Relaxed structures from a DFT study of these cases:
- solid Zr(C9H13)(C5H5)Cl2 (C9H13 has SMILES CCCCc1ccc[cH-]1); molecular crystal, 4 formula units per primitive cell
- gaseous Zr(C9H13)(C5H5)Cl2 (C9H13 has SMILES CCCCc1ccc[cH-]1); 4 formula units per primitive cell

They can include metastable forms, forms that only their symmetry keeps from distorting, and reference structures, such as a clean host or a free molecule. Many lattices were held, and may come from another functional.

The crystal (Zr(C9H13)(C5H5)Cl2), relaxed in rev-vdW-DF2 with the lattice free:
{"group": "Pna2_1", "cell": {"a": 6.576, "b": 21.068, "c": 10.425}, "sites": [["C", "4a", 0.0364, 0.3499, 0.2828], ["C", "4a", 0.0427, 0.1438, 0.9746], ["C", "4a", 0.0485, 0.0752, 0.6844], ["C", "4a", 0.0543, 0.3596, 0.1371], ["C", "4a", 0.0572, 0.1426, 0.6709], ["C", "4a", 0.0711, 0.0771, 0.9908], ["C", "4a", 0.1117, 0.8942, 0.842], ["C", "4a", 0.146, 0.6009, 0.0904], ["C", "4a", 0.1466, 0.628, 0.5741], ["C", "4a", 0.2161, 0.1747, 0.026], ["C", "4a", 0.2313, 0.0497, 0.634], ["C", "4a", 0.2392, 0.5678, 0.5532], ["C", "4a", 0.2423, 0.3376, 0.3475], ["C", "4a", 0.2448, 0.1581, 0.6113], ["Cl", "4a", 0.0684, 0.2989, 0.8162], ["Cl", "4a", 0.0779, 0.473, 0.8439], ["H", "4a", 0.0062, 0.4032, 0.55], ["H", "4a", 0.0292, 0.1154, 0.3957], ["H", "4a", 0.0357, 0.9598, 0.462], ["H", "4a", 0.0362, 0.6077, 0.8253], ["H", "4a", 0.0605, 0.824, 0.2001], ["H", "4a", 0.0672, 0.9057, 0.7427], ["H", "4a", 0.0675, 0.6904, 0.8012], ["H", "4a", 0.0776, 0.9514, 0.2255], ["H", "4a", 0.0885, 0.8334, 0.4305], ["H", "4a", 0.1243, 0.3171, 0.094], ["H", "4a", 0.1583, 0.3994, 0.1166], ["H", "4a", 0.1727, 0.5222, 0.5789], ["H", "4a", 0.183, 0.937, 0.884], ["H", "4a", 0.185, 0.7958, 0.8023], ["H", "4a", 0.2018, 0.7058, 0.0898], ["H", "4a", 0.216, 0.3244, 0.4489], ["H", "4a", 0.2264, 0.4999, 0.1325], ["H", "4a", 0.2442, 0.2256, 0.0243], ["Zr", "4a", 0.1739, 0.6129, 0.3306]]}

A free molecule (14 C, 2 Cl, 18 H and 1 Zr atoms), relaxed in rev-vdW-DF2:
35
pbc="F F F"
H 3.683 4.145 -2.121
H 4.149 2.572 -1.433
H 2.72 3.43 -0.814
H 3.01 2.356 -3.698
H 1.56 3.113 -3.032
H 2.787 0.466 -2.051
H 1.419 0.603 -3.163
H 1.448 1.619 -0.255
H 0.099 1.819 -1.384
H -3.798 -2.222 0.684
H -4.192 0.029 2.113
H -1.763 -3.587 1.832
H -2.377 0.091 4.099
H -0.864 -2.133 3.921
H 0.512 -3.165 0.813
H -1.596 -2.861 -0.87
H 1.962 -0.896 0.728
H -1.423 -0.403 -1.966
Cl 0.379 0.624 2.684
Cl -2.353 1.393 0.287
C 3.289 3.196 -1.727
C 2.427 2.48 -2.769
C 1.925 1.105 -2.32
C 0.952 1.166 -1.129
C -3.232 -1.915 1.561
C -3.456 -0.74 2.329
C -2.159 -2.631 2.165
C -2.504 -0.707 3.372
C -1.699 -1.878 3.272
C 0.289 -2.286 0.212
C -0.818 -2.127 -0.676
C 1.065 -1.102 0.147
C -0.714 -0.844 -1.268
C 0.445 -0.193 -0.753
Zr -1.172 -0.519 1.206

A free molecule (14 C, 2 Cl, 18 H and 1 Zr atoms), relaxed in rev-vdW-DF2:
35
pbc="F F F"
H 3.564 -3.545 -2.081
H 2.6 -3.751 -0.601
H 3.488 -2.235 -0.88
H 1.12 -3.237 -2.594
H 2.005 -1.731 -2.864
H 1.306 -0.899 -0.61
H 0.41 -2.407 -0.331
H -0.125 -0.418 -2.623
H -1.043 -1.898 -2.319
H -1 3.139 3.277
H 1.146 3.901 1.837
H -1.058 0.443 3.33
H 2.422 1.682 1.002
H 1.055 -0.46 1.897
H -3.164 0.351 1.859
H -3.817 1.908 -0.244
H -1.219 -1.348 1.057
H -2.261 1.196 -2.323
Cl 0.805 1.994 -1.432
Cl -1.802 3.908 0.384
C 2.899 -3.025 -1.375
C 1.678 -2.435 -2.078
C 0.743 -1.704 -1.117
C -0.47 -1.092 -1.821
C -0.272 2.473 2.822
C 0.865 2.876 2.066
C -0.314 1.059 2.831
C 1.533 1.709 1.625
C 0.798 0.582 2.075
C -2.718 0.31 0.867
C -3.084 1.107 -0.246
C -1.69 -0.586 0.441
C -2.264 0.734 -1.337
C -1.412 -0.337 -0.93
Zr -0.723 1.736 0.437

A free molecule (14 C, 2 Cl, 18 H and 1 Zr atoms), relaxed in rev-vdW-DF2:
35
pbc="F F F"
H 3.032 2.828 3.782
H 2.936 3.278 2.064
H 3.254 1.59 2.525
H 0.628 3.116 3.096
H 0.948 1.439 3.555
H 1.214 0.809 1.152
H 0.908 2.491 0.672
H -1.073 0.749 2.264
H -1.379 2.38 1.655
H -0.587 -2.249 -3.801
H -0.423 -4.353 -2.124
H 1.102 -0.339 -2.902
H 1.317 -3.732 -0.166
H 2.246 -1.243 -0.63
H -1.53 0.368 -3.163
H -3.701 -0.512 -1.823
H 0.193 1.406 -1.351
H -3.313 -0.029 0.799
Cl -0.246 -1.765 1.589
Cl -2.737 -3.117 -0.803
C 2.682 2.493 2.794
C 1.181 2.207 2.796
C 0.671 1.729 1.437
C -0.831 1.442 1.44
C 0.044 -2.313 -2.917
C 0.147 -3.432 -2.044
C 0.93 -1.308 -2.441
C 1.06 -3.107 -1.017
C 1.54 -1.787 -1.255
C -1.686 0.418 -2.088
C -2.836 -0.018 -1.388
C -0.775 0.962 -1.129
C -2.629 0.234 -0.007
C -1.372 0.883 0.158
Zr -0.915 -1.519 -0.729
